Relaxed structures: Fm-3m ScN(100) on R-3 Y6WO12(01-12)

6 cells of ScN(100) on 1 of Y6WO12(01-12), with [011] along [01-1-1]; the film is strained by +1.9% and +0.8% in the plane and −0.3% along its normal. The learned potential PET-MAD placed the film on the substrate, for up to three pairs of terminations. DFT then relaxed up to 6 Å on each side of the interface, with the rest of the substrate held and the rest of the film rigid, and the same atoms of each slab alone.

The interface (60 N, 60 O, 60 Sc, 5 W and 30 Y atoms), relaxed in r2SCAN+rVV10:
215
Lattice="6.4185 0 0 0 9.7368 0 0 0 56" pbc="T T F"
O 6.116 1.258 6.837
Y 6.283 9.087 7.656
O 2.111 8.631 7.864
Y 0.535 2.374 8.346
O 6.152 7.045 8.319
O 2.733 1.651 8.371
Y 1.646 6.368 9.059
O 4.524 9.268 9.123
O 1.423 4.129 9.298
O 3.716 5.506 9.27
W 2.695 9.717 9.266
O 0.73 0.428 9.494
Y 3.487 3.418 9.719
O 5.558 2.807 10.04
Y 4.873 7.079 10.149
O 2.448 8.135 10.401
O 3.169 1.045 10.85
O 0.381 6.11 10.859
Y 5.491 0.79 11.148
Y 0.536 4.03 11.448
O 5.745 8.457 11.748
O 2.902 3.747 11.854
O 3.763 6.407 12.272
Y 1.268 7.479 12.349
O 0.501 2.033 12.382
Y 2.526 1.447 13.042
O 5.376 4.354 13.179
O 4.63 0.777 13.254
W 3.518 4.868 13.349
O 2.406 8.96 13.444
O 1.66 5.382 13.518
Y 4.51 8.29 13.656
Y 5.769 2.277 14.35
O 0.095 7.718 14.292
O 3.3 3.273 14.422
O 1.274 1.242 14.942
O 4.08 5.95 14.852
Y 0.039 5.698 15.208
Y 1.545 8.907 15.559
O 0.31 3.626 15.825
O 3.923 8.655 15.915
O 4.702 1.595 16.345
Y 2.234 2.592 16.418
O 1.489 6.888 16.475
Y 3.493 6.315 17.111
O 6.343 9.223 17.249
O 5.596 5.646 17.324
W 4.485 0 17.419
O 3.373 4.091 17.513
O 2.627 0.514 17.588
Y 5.477 3.422 17.725
O 1.062 2.849 18.362
Y 0.318 7.145 18.419
O 4.267 8.141 18.492
O 5.047 1.081 18.922
O 2.241 6.111 19.012
Y 1.006 0.83 19.278
Y 2.512 4.038 19.629
O 1.277 8.495 19.895
O 4.889 3.787 19.985
O 5.669 6.464 20.414
O 2.456 2.019 20.545
Y 3.2 7.46 20.487
Y 4.46 1.447 21.181
O 0.891 4.354 21.318
O 0.145 0.777 21.393
W 5.452 4.868 21.488
O 4.34 8.96 21.583
O 3.594 5.382 21.658
Y 0.025 8.29 21.795
O 2.029 7.696 22.426
Y 1.306 2.27 22.475
O 5.221 3.303 22.548
O 6.016 5.97 23.004
O 3.222 1.267 23.067
Y 1.961 5.689 23.349
Y 3.46 8.902 23.677
O 2.19 3.631 23.996
O 5.773 8.562 24.101
O 0.173 1.617 24.395
Y 4.143 2.69 24.617
O 3.368 6.814 24.692
O 1.739 9.28 25.145
Y 5.408 6.341 25.209
W 6.287 0.08 25.492
O 4.484 0.535 25.504
O 1.078 5.615 25.5
O 5.287 4.239 25.565
Y 0.961 3.41 25.837
O 2.928 2.616 26.485
Y 2.015 7.202 26.552
O 0.036 8.34 26.762
Y 2.659 0.568 26.897
O 0.394 1.292 26.9
O 3.623 8.365 27.172
N 1.881 6.763 28.998
N 1.971 0.347 29.146
Sc 0.278 1.906 29.127
Sc 0.203 8.407 29.084
N 1.865 3.595 29.224
Sc 3.532 5.151 29.245
Sc 3.581 8.39 29.164
N 5.096 0.359 29.254
Sc 3.564 2.051 29.294
N 5.119 3.572 29.251
Sc 0.285 5.151 29.264
N 5.138 6.746 29.256
Sc 1.903 0.296 31.346
N 0.314 8.424 31.339
Sc 5.133 0.31 31.378
N 0.31 1.922 31.388
N 3.514 1.961 31.395
Sc 1.888 3.553 31.398
Sc 5.138 3.551 31.426
N 0.31 5.184 31.396
N 3.499 5.192 31.375
Sc 1.906 6.829 31.383
Sc 5.116 6.812 31.397
N 3.493 8.405 31.41
N 1.908 0.314 33.613
N 5.118 0.31 33.623
Sc 0.31 1.923 33.613
Sc 3.508 1.931 33.619
N 1.908 3.561 33.624
N 5.115 3.564 33.621
Sc 0.305 5.188 33.624
Sc 3.509 5.182 33.617
N 1.9 6.804 33.6
N 5.122 6.804 33.625
Sc 0.303 8.43 33.616
Sc 3.511 8.434 33.611
Sc 1.907 0.313 35.836
Sc 5.116 0.313 35.836
N 0.302 1.936 35.836
N 3.512 1.936 35.836
Sc 1.907 3.559 35.836
Sc 5.116 3.559 35.836
N 0.302 5.182 35.836
N 3.512 5.182 35.836
Sc 1.907 6.805 35.836
Sc 5.116 6.805 35.836
N 0.302 8.427 35.836
N 3.512 8.427 35.836
N 1.907 0.313 38.081
N 5.116 0.313 38.081
Sc 0.302 1.936 38.081
Sc 3.512 1.936 38.081
N 1.907 3.559 38.081
N 5.116 3.559 38.081
Sc 0.302 5.182 38.081
Sc 3.512 5.182 38.081
N 1.907 6.805 38.081
N 5.116 6.805 38.081
Sc 0.302 8.427 38.081
Sc 3.512 8.427 38.081
Sc 1.907 0.313 40.325
Sc 5.116 0.313 40.325
N 0.302 1.936 40.325
N 3.512 1.936 40.325
Sc 1.907 3.559 40.325
Sc 5.116 3.559 40.325
N 0.302 5.182 40.325
N 3.512 5.182 40.325
Sc 1.907 6.805 40.325
Sc 5.116 6.805 40.325
N 0.302 8.427 40.325
N 3.512 8.427 40.325
N 1.907 0.313 42.569
N 5.116 0.313 42.569
Sc 0.302 1.936 42.569
Sc 3.512 1.936 42.569
N 1.907 3.559 42.569
N 5.116 3.559 42.569
Sc 0.302 5.182 42.569
Sc 3.512 5.182 42.569
N 1.907 6.805 42.569
N 5.116 6.805 42.569
Sc 0.302 8.427 42.569
Sc 3.512 8.427 42.569
Sc 1.907 0.313 44.813
Sc 5.116 0.313 44.813
N 0.302 1.936 44.813
N 3.512 1.936 44.813
Sc 1.907 3.559 44.813
Sc 5.116 3.559 44.813
N 0.302 5.182 44.813
N 3.512 5.182 44.813
Sc 1.907 6.805 44.813
Sc 5.116 6.805 44.813
N 0.302 8.427 44.813
N 3.512 8.427 44.813
N 1.906 0.312 47.038
N 5.115 0.312 47.038
Sc 0.305 1.936 47.022
Sc 3.514 1.936 47.022
N 1.906 3.558 47.038
N 5.115 3.558 47.038
Sc 0.305 5.182 47.022
Sc 3.514 5.182 47.022
N 1.906 6.803 47.038
N 5.115 6.803 47.038
Sc 0.305 8.427 47.022
Sc 3.514 8.427 47.022
Sc 1.907 0.312 49.178
Sc 5.116 0.312 49.178
N 0.302 1.934 49.207
N 3.511 1.934 49.207
Sc 1.907 3.558 49.178
Sc 5.116 3.558 49.178
N 0.302 5.18 49.207
N 3.511 5.18 49.207
Sc 1.907 6.803 49.178
Sc 5.116 6.803 49.178
N 0.302 8.426 49.207
N 3.511 8.426 49.207

The strained slab of Fm-3m ScN(100) alone (60 N and 60 Sc atoms), relaxed in r2SCAN+rVV10:
120
Lattice="6.4185 0 0 0 9.7368 0 0 0 33.6" pbc="T T F"
N 1.904 0.317 6.794
N 5.114 0.317 6.794
Sc 0.3 1.94 6.802
Sc 3.509 1.94 6.802
N 1.904 3.563 6.794
N 5.114 3.563 6.794
Sc 0.3 5.185 6.802
Sc 3.509 5.185 6.802
N 1.904 6.809 6.794
N 5.114 6.809 6.794
Sc 0.3 8.431 6.802
Sc 3.509 8.431 6.802
Sc 1.905 0.317 8.963
Sc 5.114 0.317 8.963
N 0.3 1.94 8.956
N 3.509 1.94 8.956
Sc 1.905 3.563 8.963
Sc 5.114 3.563 8.963
N 0.3 5.186 8.956
N 3.509 5.186 8.956
Sc 1.905 6.808 8.963
Sc 5.114 6.808 8.963
N 0.3 8.431 8.956
N 3.509 8.431 8.956
N 1.905 0.317 11.194
N 5.114 0.317 11.194
Sc 0.3 1.94 11.194
Sc 3.509 1.94 11.194
N 1.905 3.563 11.194
N 5.114 3.563 11.194
Sc 0.3 5.185 11.194
Sc 3.509 5.185 11.194
N 1.905 6.809 11.194
N 5.114 6.809 11.194
Sc 0.3 8.431 11.194
Sc 3.509 8.431 11.194
Sc 1.905 0.317 13.415
Sc 5.114 0.317 13.415
N 0.3 1.94 13.415
N 3.509 1.94 13.415
Sc 1.905 3.563 13.415
Sc 5.114 3.563 13.415
N 0.3 5.186 13.415
N 3.509 5.186 13.415
Sc 1.905 6.808 13.415
Sc 5.114 6.808 13.415
N 0.3 8.431 13.415
N 3.509 8.431 13.415
N 1.905 0.317 15.659
N 5.114 0.317 15.659
Sc 0.3 1.94 15.659
Sc 3.509 1.94 15.659
N 1.905 3.563 15.659
N 5.114 3.563 15.659
Sc 0.3 5.186 15.659
Sc 3.509 5.186 15.659
N 1.905 6.808 15.659
N 5.114 6.808 15.659
Sc 0.3 8.431 15.659
Sc 3.509 8.431 15.659
Sc 1.905 0.317 17.903
Sc 5.114 0.317 17.903
N 0.3 1.94 17.903
N 3.509 1.94 17.903
Sc 1.905 3.563 17.903
Sc 5.114 3.563 17.903
N 0.3 5.186 17.903
N 3.509 5.186 17.903
Sc 1.905 6.808 17.903
Sc 5.114 6.808 17.903
N 0.3 8.431 17.903
N 3.509 8.431 17.903
N 1.905 0.317 20.147
N 5.114 0.317 20.147
Sc 0.3 1.94 20.147
Sc 3.509 1.94 20.147
N 1.905 3.563 20.147
N 5.114 3.563 20.147
Sc 0.3 5.186 20.147
Sc 3.509 5.186 20.147
N 1.905 6.808 20.147
N 5.114 6.808 20.147
Sc 0.3 8.431 20.147
Sc 3.509 8.431 20.147
Sc 1.905 0.317 22.391
Sc 5.114 0.317 22.391
N 0.3 1.94 22.391
N 3.509 1.94 22.391
Sc 1.905 3.563 22.391
Sc 5.114 3.563 22.391
N 0.3 5.186 22.391
N 3.509 5.186 22.391
Sc 1.905 6.808 22.391
Sc 5.114 6.808 22.391
N 0.3 8.431 22.391
N 3.509 8.431 22.391
N 1.903 0.316 24.617
N 5.112 0.316 24.617
Sc 0.302 1.94 24.601
Sc 3.511 1.94 24.601
N 1.903 3.562 24.617
N 5.112 3.562 24.617
Sc 0.302 5.185 24.601
Sc 3.511 5.185 24.601
N 1.903 6.807 24.617
N 5.112 6.807 24.617
Sc 0.302 8.431 24.601
Sc 3.511 8.431 24.601
Sc 1.904 0.316 26.756
Sc 5.114 0.316 26.756
N 0.3 1.938 26.785
N 3.509 1.938 26.785
Sc 1.904 3.561 26.756
Sc 5.114 3.561 26.756
N 0.3 5.184 26.785
N 3.509 5.184 26.785
Sc 1.904 6.807 26.756
Sc 5.114 6.807 26.756
N 0.3 8.429 26.785
N 3.509 8.429 26.785

The interface (60 N, 60 O, 60 Sc, 5 W and 30 Y atoms), relaxed in r2SCAN+rVV10:
215
Lattice="6.4185 0 0 0 9.7368 0 0 0 56" pbc="T T F"
Y 4.757 5.492 7.01
O 5.141 3.493 7.26
O 2.298 8.449 7.654
O 2.605 1.571 7.946
O 6.058 6.76 7.878
Y 0.389 2.398 8.213
O 3.641 5.606 8.749
Y 1.548 6.46 8.819
W 2.592 9.689 8.934
O 1.448 4.049 9.023
O 4.447 9.332 9.086
Y 3.52 3.224 9.32
O 0.802 0.462 9.398
O 5.582 2.84 9.944
Y 4.769 7.244 9.969
O 2.404 8.078 10.187
O 3.182 1.252 10.54
O 0.284 6.129 10.566
Y 5.463 0.798 10.904
Y 0.582 4.056 11.249
O 2.951 3.86 11.539
O 5.742 8.454 11.513
O 3.769 6.449 12.005
Y 1.265 7.478 12.089
O 0.52 2.073 12.174
Y 2.526 1.447 12.777
O 5.376 4.354 12.915
O 4.63 0.777 12.989
W 3.518 4.868 13.084
O 2.406 8.96 13.179
O 1.66 5.382 13.254
Y 4.51 8.29 13.391
O 0.095 7.718 14.028
Y 5.769 2.277 14.085
O 3.3 3.273 14.158
O 4.08 5.95 14.587
O 1.274 1.242 14.677
Y 0.039 5.698 14.944
Y 1.545 8.907 15.294
O 0.31 3.626 15.561
O 3.923 8.655 15.651
O 4.702 1.595 16.08
Y 2.234 2.592 16.153
O 1.489 6.888 16.21
Y 3.493 6.315 16.847
O 6.343 9.223 16.984
O 5.596 5.646 17.059
W 4.485 0 17.154
O 3.373 4.091 17.249
O 2.627 0.514 17.323
Y 5.477 3.422 17.461
O 1.062 2.849 18.097
Y 0.318 7.145 18.155
O 4.267 8.141 18.227
O 5.047 1.081 18.657
O 2.241 6.111 18.747
Y 1.006 0.83 19.013
Y 2.512 4.038 19.364
O 1.277 8.495 19.63
O 4.889 3.787 19.72
O 5.669 6.464 20.15
Y 3.2 7.46 20.223
O 2.456 2.019 20.28
Y 4.46 1.447 20.916
O 0.145 0.777 21.128
O 0.891 4.354 21.054
W 5.452 4.868 21.223
O 4.34 8.96 21.318
O 3.594 5.382 21.393
Y 0.025 8.29 21.53
O 2.027 7.673 22.135
Y 1.271 2.294 22.198
O 5.22 3.256 22.264
O 3.175 1.248 22.763
O 6.024 5.909 22.76
Y 1.977 5.711 23.1
Y 3.47 8.915 23.416
O 2.252 3.637 23.74
O 5.848 8.496 23.867
O 0.188 1.646 24.148
Y 4.194 2.435 24.253
O 3.371 6.91 24.372
Y 5.427 6.501 24.965
O 1.73 9.258 24.951
O 4.536 0.364 25.211
O 5.342 4.156 25.193
W 6.385 0.123 25.363
O 1.089 5.723 25.418
Y 1.04 3.319 25.533
O 2.99 2.589 26.219
Y 2.139 7.369 26.246
O 6.405 8.409 26.632
O 0.181 1.47 26.699
Y 4.17 4.132 26.926
O 3.909 6.212 26.896
Sc 0.192 2.199 28.874
N 1.936 4.032 28.91
N 5.189 3.951 28.92
N 1.866 7.276 28.881
Sc 0.17 8.79 28.864
Sc 3.336 2.195 29.022
N 1.873 0.696 29.084
N 5.006 0.705 29.087
Sc 0.275 5.579 29.053
Sc 3.451 5.848 29.058
Sc 3.476 8.906 29.129
N 5.099 7.284 29.177
Sc 1.792 0.714 31.224
Sc 5.077 0.738 31.226
N 0.232 2.338 31.18
N 3.446 2.371 31.18
Sc 5.065 3.946 31.167
Sc 1.872 3.968 31.151
N 0.273 5.583 31.168
N 3.457 5.616 31.209
N 0.259 8.841 31.249
N 3.434 8.841 31.238
Sc 5.084 7.242 31.251
Sc 1.828 7.26 31.252
Sc 0.248 2.365 33.432
Sc 3.445 2.353 33.432
N 1.849 3.975 33.426
N 5.07 3.979 33.415
Sc 0.249 5.582 33.441
Sc 3.459 5.595 33.428
N 1.848 7.217 33.431
N 1.855 0.743 33.456
N 5.05 0.733 33.451
N 5.066 7.218 33.47
Sc 0.237 8.846 33.454
Sc 3.455 8.858 33.453
Sc 1.85 0.732 35.664
Sc 5.06 0.732 35.664
N 0.246 2.354 35.664
N 3.455 2.354 35.664
Sc 1.85 3.977 35.664
Sc 5.06 3.977 35.664
N 0.246 5.6 35.664
N 3.455 5.6 35.664
Sc 1.85 7.223 35.664
Sc 5.06 7.223 35.664
N 0.246 8.846 35.664
N 3.455 8.846 35.664
N 1.85 0.732 37.908
N 5.06 0.732 37.908
Sc 0.246 2.354 37.908
Sc 3.455 2.354 37.908
N 1.85 3.977 37.908
N 5.06 3.977 37.908
Sc 0.246 5.6 37.908
Sc 3.455 5.6 37.908
N 1.85 7.223 37.908
N 5.06 7.223 37.908
Sc 0.246 8.846 37.908
Sc 3.455 8.846 37.908
Sc 1.85 0.732 40.152
Sc 5.06 0.732 40.152
N 0.246 2.354 40.152
N 3.455 2.354 40.152
Sc 1.85 3.977 40.152
Sc 5.06 3.977 40.152
N 0.246 5.6 40.152
N 3.455 5.6 40.152
Sc 1.85 7.223 40.152
Sc 5.06 7.223 40.152
N 0.246 8.846 40.152
N 3.455 8.846 40.152
N 1.85 0.732 42.397
N 5.06 0.732 42.397
Sc 0.246 2.354 42.397
Sc 3.455 2.354 42.397
N 1.85 3.977 42.397
N 5.06 3.977 42.397
Sc 0.246 5.6 42.397
Sc 3.455 5.6 42.397
N 1.85 7.223 42.397
N 5.06 7.223 42.397
Sc 0.246 8.846 42.397
Sc 3.455 8.846 42.397
Sc 1.85 0.732 44.641
Sc 5.06 0.732 44.641
N 0.246 2.354 44.641
N 3.455 2.354 44.641
Sc 1.85 3.977 44.641
Sc 5.06 3.977 44.641
N 0.246 5.6 44.641
N 3.455 5.6 44.641
Sc 1.85 7.223 44.641
Sc 5.06 7.223 44.641
N 0.246 8.846 44.641
N 3.455 8.846 44.641
Sc 0.248 2.354 46.85
Sc 3.457 2.354 46.85
Sc 0.248 5.6 46.85
Sc 3.457 5.6 46.85
Sc 0.248 8.845 46.85
Sc 3.457 8.845 46.85
N 1.849 0.73 46.866
N 5.058 0.73 46.866
N 1.849 3.976 46.866
N 5.058 3.976 46.866
N 1.849 7.222 46.866
N 5.058 7.222 46.866
Sc 1.85 0.73 49.005
Sc 5.059 0.73 49.005
N 0.245 2.353 49.035
N 3.455 2.353 49.035
Sc 1.85 3.976 49.005
Sc 5.059 3.976 49.005
N 0.245 5.598 49.035
N 3.455 5.598 49.035
Sc 1.85 7.221 49.005
Sc 5.059 7.221 49.005
N 0.245 8.844 49.035
N 3.455 8.844 49.035
